Relaxed structures: Fm-3m BaS(100) on Aea2 Si2CN4(100)

5 cells of BaS(100) on 3 of Si2CN4(100), with [031] along [01-3]; the film is strained by +1.6% and −2.4% in the plane and +0.4% along its normal. The learned potential PET-MAD placed the film on the substrate, for up to three pairs of terminations. DFT then relaxed up to 6 Å on each side of the interface, with the rest of the substrate held and the rest of the film rigid, and the same atoms of each slab alone.

The interface (30 Ba, 21 C, 84 N, 30 S and 42 Si atoms), relaxed in r2SCAN+rVV10:
207
Lattice="7.2527 6.9684 0 -7.2527 6.9684 0 0 0 50.4" pbc="T T F"
N -0.733 2.68 7.329
N -3.151 9.649 7.329
N 1.685 9.649 7.329
Si -2.223 2.332 7.823
N -4.987 5.424 7.816
N -0.152 5.425 7.816
N 4.683 5.424 7.816
C -5.122 6.603 7.785
C -0.287 6.603 7.785
C 4.548 6.603 7.785
N -5.366 7.804 7.755
N -0.531 7.804 7.755
N 4.304 7.804 7.755
Si -4.64 9.3 7.823
Si 0.195 9.3 7.823
Si -0.022 3.79 8.345
Si -2.439 10.758 8.345
Si 2.396 10.758 8.345
N -3.172 3.497 8.621
N 1.663 3.497 8.621
N -0.755 10.465 8.621
N -0.738 3.741 9.961
N -3.155 10.709 9.961
N 1.68 10.709 9.961
Si -2.417 4.102 10.08
Si 2.419 4.102 10.08
Si 0.001 11.07 10.08
N -2.688 5.763 10.263
N 2.147 5.763 10.263
N -0.27 12.732 10.263
C -2.635 6.93 10.562
C 2.201 6.93 10.562
C 7.036 6.93 10.562
N -0.228 1.131 10.848
N -2.646 8.1 10.848
N 2.189 8.1 10.848
Si 0.004 2.788 11.188
Si -2.413 9.756 11.188
Si 2.422 9.756 11.188
N -3.163 3.189 11.347
N 1.672 3.189 11.347
N -0.746 10.158 11.347
N -0.737 3.167 12.699
N -3.154 10.136 12.699
N 1.681 10.136 12.699
Si -2.412 2.816 12.853
Si 2.423 2.816 12.853
Si 0.005 9.784 12.853
N -5.109 8.164 13.238
N -0.274 8.164 13.238
N 4.561 8.164 13.238
C -5.077 6.968 13.379
C -0.242 6.968 13.379
C 4.593 6.968 13.379
N -5.109 5.772 13.52
N -0.274 5.772 13.52
N 4.561 5.772 13.52
Si 0.005 4.153 13.904
Si -2.412 11.121 13.904
Si 2.423 11.121 13.904
N -3.154 3.801 14.059
N 1.681 3.801 14.059
N -0.737 10.769 14.059
N -0.737 3.801 15.422
N -3.154 10.769 15.422
N 1.681 10.769 15.422
Si -2.412 4.153 15.576
Si 2.423 4.153 15.576
Si 0.005 11.121 15.576
N -2.692 5.772 15.961
N 2.144 5.772 15.961
N -0.274 12.741 15.961
C -2.66 6.968 16.102
C 2.175 6.968 16.102
C 7.01 6.968 16.102
N -0.274 1.196 16.243
N -2.692 8.164 16.243
N 2.144 8.164 16.243
Si 0.005 2.816 16.628
Si -2.412 9.784 16.628
Si 2.423 9.784 16.628
N -3.154 3.167 16.782
N 1.681 3.167 16.782
N -0.737 10.136 16.782
N -0.737 3.167 18.145
N -3.154 10.136 18.145
N 1.681 10.136 18.145
Si -2.412 2.816 18.3
Si 2.423 2.816 18.3
Si 0.005 9.784 18.3
N -5.109 8.164 18.684
N -0.274 8.164 18.684
N 4.561 8.164 18.684
C -5.077 6.968 18.826
C -0.242 6.968 18.826
C 4.593 6.968 18.826
N -5.109 5.772 18.967
N -0.274 5.772 18.967
N 4.561 5.772 18.967
Si 0.005 4.153 19.351
Si -2.412 11.121 19.351
Si 2.423 11.121 19.351
N -3.154 3.801 19.506
N 1.681 3.801 19.506
N -0.737 10.769 19.506
N -0.736 3.786 20.874
N -3.157 10.775 20.869
N 1.681 10.765 20.872
Si -2.408 4.155 21.015
Si 2.429 4.21 21.007
Si 0.008 11.154 21.01
N -2.598 5.809 21.335
N 2.197 5.866 21.334
N -0.249 12.798 21.338
C -2.612 6.99 21.563
C 2.162 7.031 21.644
C 7.04 7.006 21.586
N -0.231 1.215 21.843
N -2.684 8.17 21.81
N 2.071 8.19 21.975
Si 0.015 2.866 22.126
Si -2.404 9.823 22.104
N -3.148 3.151 22.209
N 1.678 3.261 22.226
Si 2.4 9.854 22.156
N -0.729 10.192 22.22
N -4.596 6.012 23.595
N -3.18 10.23 23.602
N -0.735 3.252 23.658
N 1.681 10.409 23.662
Si -2.416 2.867 23.762
Si 2.383 3.013 23.782
Si -0.001 10.069 23.798
C -4.845 7.162 23.854
C -0.18 7.172 24.195
N 4.646 8.144 24.196
N -5.137 8.299 24.184
N -0.27 8.37 24.168
N -0.238 5.97 24.393
C 4.491 6.971 24.429
Si -4.562 4.58 24.578
N 4.233 5.808 24.721
Si 0.042 4.317 24.811
Si -2.411 11.136 24.845
N -3.116 3.846 24.902
N -0.765 11.053 24.887
N 1.644 3.898 24.993
S -4.868 5.542 26.59
Ba -1.796 7.18 26.671
Ba 1.01 1.57 26.761
S -3.084 10.158 26.788
S -0.586 4.282 26.933
Ba 2.469 5.769 26.931
Ba 3.896 9.608 27.184
S 0.989 8.415 27.343
S 5.597 7.111 27.438
Ba -0.253 11.301 27.399
S -1.905 7.071 30.101
S 1.157 1.548 30.172
Ba -0.388 4.299 30.242
S 2.498 5.644 30.28
Ba -4.73 5.707 30.323
Ba -3.26 9.903 30.264
Ba 5.427 7.106 30.38
Ba 1.04 8.42 30.357
S 3.964 9.931 30.367
S -0.362 11.259 30.491
Ba 1.074 1.517 33.513
S -0.377 4.304 33.513
S -4.728 5.698 33.513
Ba 2.524 5.698 33.513
Ba -1.827 7.091 33.513
S 5.425 7.091 33.513
S 1.074 8.485 33.513
S -3.278 9.879 33.513
Ba 3.975 9.879 33.513
Ba -0.377 11.273 33.513
S 1.074 1.517 36.72
Ba -0.377 4.304 36.72
Ba -4.728 5.698 36.72
S 2.524 5.698 36.72
S -1.827 7.091 36.72
Ba 5.425 7.091 36.72
Ba 1.074 8.485 36.72
Ba -3.278 9.879 36.72
S 3.975 9.879 36.72
S -0.377 11.273 36.72
Ba 1.079 1.521 39.932
S -0.376 4.309 39.941
S -4.727 5.702 39.941
Ba 2.53 5.702 39.932
Ba -1.822 7.096 39.932
S 5.427 7.096 39.941
S 1.075 8.49 39.941
S -3.277 9.883 39.941
Ba 3.98 9.883 39.932
Ba -0.371 11.277 39.932
S 1.077 1.516 43.068
Ba -0.373 4.302 43.077
Ba -4.724 5.696 43.077
S 2.528 5.697 43.068
S -1.824 7.091 43.068
Ba 5.429 7.089 43.077
Ba 1.078 8.483 43.077
Ba -3.274 9.877 43.077
S 3.978 9.878 43.068
S -0.373 11.272 43.068

The strained slab of Fm-3m BaS(100) alone (30 Ba and 30 S atoms), relaxed in r2SCAN+rVV10:
60
Lattice="7.2527 6.9684 0 -7.2527 6.9684 0 0 0 30.24" pbc="T T F"
Ba 1.084 1.515 7.157
S -0.367 4.304 7.166
S -4.719 5.699 7.169
Ba 2.534 5.697 7.158
Ba -1.819 7.09 7.157
S 5.434 7.092 7.167
S 1.084 8.487 7.168
S -3.271 9.88 7.167
Ba 3.982 9.877 7.158
Ba -0.366 11.271 7.16
S 1.078 1.517 10.296
Ba -0.372 4.303 10.304
Ba -4.723 5.697 10.305
S 2.529 5.699 10.298
S -1.824 7.093 10.297
Ba 5.43 7.091 10.304
Ba 1.078 8.483 10.304
Ba -3.274 9.877 10.303
S 3.978 9.88 10.297
S -0.373 11.274 10.297
Ba 1.077 1.514 13.52
S -0.374 4.302 13.52
S -4.725 5.696 13.52
Ba 2.527 5.696 13.52
Ba -1.824 7.089 13.52
S 5.428 7.089 13.52
S 1.077 8.483 13.52
S -3.275 9.877 13.52
Ba 3.978 9.877 13.52
Ba -0.374 11.27 13.52
S 1.077 1.514 16.727
Ba -0.374 4.302 16.727
Ba -4.725 5.696 16.727
S 2.527 5.696 16.727
S -1.824 7.089 16.727
Ba 5.428 7.089 16.727
Ba 1.077 8.483 16.727
Ba -3.275 9.877 16.727
S 3.978 9.877 16.727
S -0.374 11.27 16.727
Ba 1.082 1.518 19.939
S -0.373 4.306 19.948
S -4.724 5.7 19.948
Ba 2.533 5.7 19.939
Ba -1.819 7.093 19.939
S 5.43 7.094 19.948
S 1.078 8.487 19.948
S -3.274 9.881 19.948
Ba 3.983 9.881 19.939
Ba -0.368 11.274 19.939
S 1.08 1.514 23.075
Ba -0.37 4.3 23.084
Ba -4.721 5.693 23.084
S 2.531 5.695 23.075
S -1.821 7.088 23.075
Ba 5.432 7.087 23.084
Ba 1.081 8.481 23.084
Ba -3.271 9.874 23.084
S 3.981 9.876 23.075
S -0.37 11.269 23.075
